Relaxed crystal structures

MgSO4·H2O (C2/c), relaxed in HSE06:
{"group": "C2/c", "cell": {"a": 6.769, "b": 7.84, "c": 7.562, "beta": 115.38}, "sites": [["Mg", "4c", 0.25, 0.25, 0], ["H", "8f", 0.089, 0.0454, 0.7074], ["S", "4e", 0, 0.4147, 0.25], ["O", "4e", 0, 0.8807, 0.25], ["O", "8f", 0.029, 0.3082, 0.1044], ["O", "8f", 0.1955, 0.4752, 0.8455]]}

MgS2O7 (C2), relaxed in HSE06:
{"group": "C2", "cell": {"a": 8.999, "b": 5.172, "c": 6.511, "beta": 112.99}, "sites": [["Mg", "2b", 0, 0.489, 0.5], ["S", "4c", 0.1093, -0.0089, 0.243], ["O", "2a", 0, 0.0986, 0], ["O", "4c", 0.0985, 0.2041, 0.3775], ["O", "4c", 0.0382, 0.755, 0.2791], ["O", "4c", 0.2677, 0.9629, 0.2406]]}

MgS2O7 (P1), relaxed in HSE06:
{"group": "P1", "cell": {"a": 4.894, "b": 5.3, "c": 5.53, "alpha": 77.72, "beta": 74.24, "gamma": 80.32}, "sites": [["Mg", "1a", 0.503, 0.674, 0.813], ["S", "1a", 0.0675, 0.2306, 0.8047], ["S", "1a", 0.9004, 0.821, 0.2011], ["O", "1a", -0.0314, 0.1216, 0.1101], ["O", "1a", 0.2418, 0.429, 0.7839], ["O", "1a", 0.2208, 0.0079, 0.6963], ["O", "1a", 0.8015, 0.3308, 0.7364], ["O", "1a", 0.7459, 0.8214, 0.4608], ["O", "1a", 0.1779, 0.6711, 0.1703], ["O", "1a", 0.7326, 0.7789, 0.038]]}

MgSO4 (I-42m), relaxed in HSE06:
{"group": "I-42m", "cell": {"a": 4.305, "c": 7.674}, "sites": [["Mg", "2a", 0, 0, 0], ["S", "2b", 0, 0, 0.5], ["O", "8i", 0.1989, 0.1989, 0.3906]]}
